Relaxed point defects in Zr4AlC3 (P63/mmc)

Each is one defect in a periodic cell, named by the atoms that it adds and removes. Nearby atoms may have rearranged, and its site needn't be the most stable one. Unless it was free, the lattice is the bulk crystal's, which may come from another functional.

Ge in place of one C atom (Al14C41GeZr56), relaxed in r2SCAN:
112
Lattice="-8.3513 -2.893 0 6.681 -5.7859 0 0 0 25.3003" pbc="T T T"
C -1.67 -8.676 0.008
C -3.338 -5.787 0.008
C -0.003 -5.787 0.008
C 3.342 -5.785 0.012
C -5.013 -2.891 0.012
C -1.672 -2.895 0.011
C 1.67 -2.893 0.015
Zr -1.67 -6.75 1.316
Zr 1.669 -6.75 1.322
Zr -6.68 -3.856 1.321
Zr -3.34 -3.858 1.322
Zr -0.002 -3.857 1.321
Zr 3.34 -3.859 1.321
Zr -1.67 -0.963 1.322
C 0.001 -7.715 2.786
C -5.011 -4.821 2.788
C -1.67 -4.82 2.786
C 1.67 -4.821 2.788
C 5.01 -4.822 2.786
C -3.341 -1.928 2.791
C 0 -1.928 2.788
Zr -1.67 -8.677 3.95
Zr -3.339 -5.786 3.949
Zr -0.001 -5.786 3.95
Zr 3.341 -5.785 3.954
Zr -5.011 -2.893 3.954
Zr -1.669 -2.893 3.954
Zr 1.67 -2.893 3.954
Al -1.669 -6.749 6.316
Al 1.658 -6.744 6.315
Al -3.333 -3.873 6.315
Al -0.001 -3.868 6.314
Al 3.355 -3.852 6.314
Al -6.689 -3.848 6.314
Al -1.657 -0.951 6.315
Zr -1.665 -8.674 8.68
Zr -3.334 -5.786 8.681
Zr 0.001 -5.784 8.68
Zr 3.345 -5.783 8.673
Zr -5.008 -2.891 8.672
Zr -1.665 -2.892 8.673
Zr 1.674 -2.891 8.67
C 0.004 -7.712 9.846
C -5.006 -4.819 9.843
C -1.666 -4.82 9.846
C 1.675 -4.82 9.843
C 5.016 -4.819 9.846
C -3.336 -1.926 9.839
C 0.004 -1.926 9.843
Zr -1.666 -6.748 11.322
Zr 1.676 -6.743 11.301
Zr -6.677 -3.862 11.305
Zr -3.341 -3.857 11.301
Zr 0.011 -3.852 11.305
Zr 3.339 -3.851 11.305
Zr -1.662 -0.966 11.301
C -3.34 -5.783 12.625
C 0.007 -5.78 12.626
C 3.338 -5.787 12.616
C -8.345 -2.895 12.625
C -5 -2.895 12.616
C -1.665 -2.883 12.616
C 1.675 -2.891 12.624
Zr 0.069 -7.748 13.903
Zr 4.952 -4.857 13.903
Zr -5.008 -4.825 13.946
Zr 1.67 -4.815 13.946
Zr -1.667 -4.746 13.903
Zr -3.336 -1.927 13.941
Zr 0.011 -1.926 13.945
C 1.698 -6.721 15.425
C -6.675 -3.87 15.41
C -3.372 -3.849 15.424
C 0.016 -3.847 15.414
C 3.331 -3.849 15.412
C -1.655 -0.997 15.421
Ge -1.665 -6.746 15.584
Zr 3.391 -5.786 16.566
Zr -5.028 -2.851 16.566
Zr -1.691 -2.929 16.566
Zr 1.674 -2.89 16.562
Zr -3.556 -5.675 16.778
Zr 0.211 -5.65 16.781
Zr 0.018 -0.243 16.772
Al 0.217 -7.738 19.011
Al 4.902 -5.027 19.012
Al -5.275 -4.652 19.01
Al 1.971 -4.657 19.008
Al -1.781 -4.614 19.012
Al -0.011 -2.23 19.01
Al -3.342 -1.928 18.975
Zr -3.359 -5.791 21.323
Zr 0.006 -5.768 21.321
Zr 0.013 -0.014 21.328
Zr 3.334 -5.796 21.402
Zr -4.998 -2.893 21.403
Zr -1.676 -2.881 21.402
Zr 1.671 -2.892 21.408
C -1.67 -6.749 22.475
C 1.654 -6.744 22.54
C -6.683 -3.852 22.545
C -3.338 -3.873 22.54
C -0.003 -3.862 22.542
C 3.346 -3.857 22.544
C -1.658 -0.954 22.543
Zr -0.005 -7.71 23.99
Zr -5.007 -4.825 24.006
Zr -1.672 -4.828 23.989
Zr 1.665 -4.824 24.006
Zr 5.016 -4.82 23.99
Zr -3.341 -1.928 24.018
Zr 0.001 -1.923 24.007
